Relaxed structures: GaAs/Al0.9375Ga0.0625As0.9375P0.0625 on GaAs(110)

Each layer is strained to the substrate's lattice, and an alloy is one quasirandom cell.

Bulk Al0.9375Ga0.0625As0.9375P0.0625, strained in its (110) plane (Al0.9375Ga0.0625As0.9375P0.0625), relaxed in r2SCAN+rVV10:
{"group": "Pm", "cell": {"a": 7.992, "b": 7.994, "c": 11.302, "beta": 90.0}, "sites": [["Al", "1a", 0, 0, 0.4995], ["Al", "1a", 0.0053, 0, 0.0032], ["Al", "1a", 0.4947, 0, 0.0032], ["Al", "1b", 0.0003, 0.5, 0], ["Al", "1b", 0.0008, 0.5, 0.499], ["Al", "1b", 0.4992, 0.5, 0.4993], ["Al", "1b", 0.4997, 0.5, 0], ["Al", "2c", 0.2499, 0.2445, 0.2468], ["Al", "2c", 0.2502, 0.2501, 0.7501], ["Al", "2c", 0.7498, 0.2493, 0.7509], ["Al", "2c", 0.7501, 0.2495, 0.25], ["As", "1a", 0.2496, 0, 0.6251], ["As", "1a", 0.75, 0, 0.1247], ["As", "1a", 0.7504, 0, 0.6252], ["As", "1b", 0.2499, 0.5, 0.625], ["As", "1b", 0.2501, 0.5, 0.1254], ["As", "1b", 0.7499, 0.5, 0.1251], ["As", "1b", 0.75, 0.5, 0.625], ["As", "2c", 0.0008, 0.2488, 0.876], ["As", "2c", 0.0011, 0.2492, 0.3739], ["As", "2c", 0.4989, 0.2495, 0.3738], ["As", "2c", 0.4992, 0.2489, 0.8762], ["Ga", "1a", 0.5, 0, 0.4999], ["P", "1a", 0.25, 0, 0.125]]}

A superlattice of the two layers (30 Al, 62 As, 34 Ga and 2 P atoms), relaxed in r2SCAN:
128
Lattice="7.9917 0 0 0 11.302 0 0 0 31.9715" pbc="T T T"
Ga 3.997 0 1
Ga 7.991 0 0.999
As 1.998 4.237 0.982
As 5.994 4.238 0.994
Ga 3.998 5.656 0.991
Ga 7.989 5.656 0.993
As 1.998 9.888 0.995
As 5.993 9.887 0.978
As 0.001 1.417 2.994
As 3.995 1.417 2.994
Ga 1.998 2.832 2.992
Ga 5.994 2.829 2.996
As 0.001 7.065 2.992
As 3.995 7.065 2.992
Ga 1.998 8.479 2.995
Ga 5.994 8.478 2.984
Ga 0 0.002 4.991
Ga 3.996 0.002 4.991
As 1.998 4.24 4.993
As 5.994 4.24 4.994
Ga 0 5.653 4.992
Ga 3.996 5.653 4.991
As 1.998 9.89 4.993
As 5.994 9.889 4.986
As 0 1.413 6.99
As 3.996 1.413 6.99
Ga 1.998 2.826 6.99
Ga 5.994 2.826 6.991
As 0 7.065 6.99
As 3.996 7.065 6.99
Ga 1.998 8.478 6.991
Ga 5.994 8.478 6.988
Ga 0 0.001 8.989
Ga 3.996 0.001 8.989
As 1.998 4.239 8.99
As 5.994 4.239 8.99
Ga 0 5.652 8.989
Ga 3.996 5.652 8.989
As 1.998 9.89 8.99
As 5.994 9.889 8.99
As 0 1.413 10.988
As 3.996 1.413 10.987
Ga 1.998 2.827 10.989
Ga 5.994 2.826 10.988
As 0 7.065 10.988
As 3.996 7.065 10.988
Ga 1.998 8.478 10.988
Ga 5.994 8.478 10.991
Ga 0 0.003 12.987
Ga 3.996 0.003 12.987
As 1.998 4.241 12.987
As 5.994 4.241 12.985
Ga 0 5.653 12.986
Ga 3.996 5.654 12.987
As 1.998 9.891 12.986
As 5.994 9.891 12.993
As 0.001 1.414 14.988
As 3.995 1.414 14.987
Ga 1.998 2.832 14.988
Ga 5.994 2.828 14.982
As 0.001 7.062 14.989
As 3.995 7.062 14.99
Ga 1.998 8.479 14.983
Ga 5.994 8.477 14.993
As 1.998 4.239 17
As 5.994 4.239 16.988
Al 4 5.654 16.993
Al 7.988 5.656 16.992
As 1.998 9.89 16.987
As 5.993 9.888 17.003
Al 3.998 11.3 16.984
Al 7.99 11.3 16.985
As 4.003 1.396 18.993
As 7.984 1.397 18.995
Al 1.999 2.809 18.993
Al 5.992 2.821 18.982
As 4.005 7.077 18.991
As 7.982 7.076 18.993
Al 1.997 8.475 18.988
Al 5.994 8.512 19.038
As 1.994 4.234 20.982
As 5.998 4.235 20.981
Al 0 5.655 20.983
Ga 3.996 5.651 20.983
As 1.998 9.892 20.982
P 5.994 9.89 20.989
Al 4.039 11.264 20.984
Al 7.949 11.265 20.984
Al 5.994 8.511 22.939
As 4.002 1.399 22.972
As 7.985 1.401 22.971
Al 1.999 2.814 22.975
Al 5.992 2.823 22.981
As 4.004 7.077 22.977
As 7.983 7.076 22.975
Al 1.997 8.476 22.976
Al 3.999 -0.001 24.978
As 1.998 4.237 24.978
As 5.994 4.238 24.978
Al 4.002 5.658 24.978
Al 7.986 5.661 24.978
As 1.999 9.888 24.978
As 5.993 9.885 24.978
Al 7.989 11.301 24.978
As 4.002 1.399 26.985
As 7.985 1.401 26.986
Al 1.999 2.814 26.981
Al 5.992 2.823 26.975
As 4.004 7.077 26.978
As 7.983 7.076 26.982
Al 1.997 8.475 26.98
Al 5.994 8.51 27.016
As 1.994 4.234 28.973
As 5.997 4.234 28.974
Al 0 5.654 28.974
Ga 3.996 5.651 28.973
As 1.998 9.891 28.973
P 5.994 9.889 28.966
Al 4.039 11.263 28.973
Al 7.949 11.263 28.973
Al 5.995 8.51 30.917
As 4.003 1.398 30.96
As 7.984 1.4 30.959
Al 1.999 2.807 30.961
Al 5.992 2.82 30.973
As 4.005 7.079 30.963
As 7.983 7.078 30.961
Al 1.997 8.473 30.966
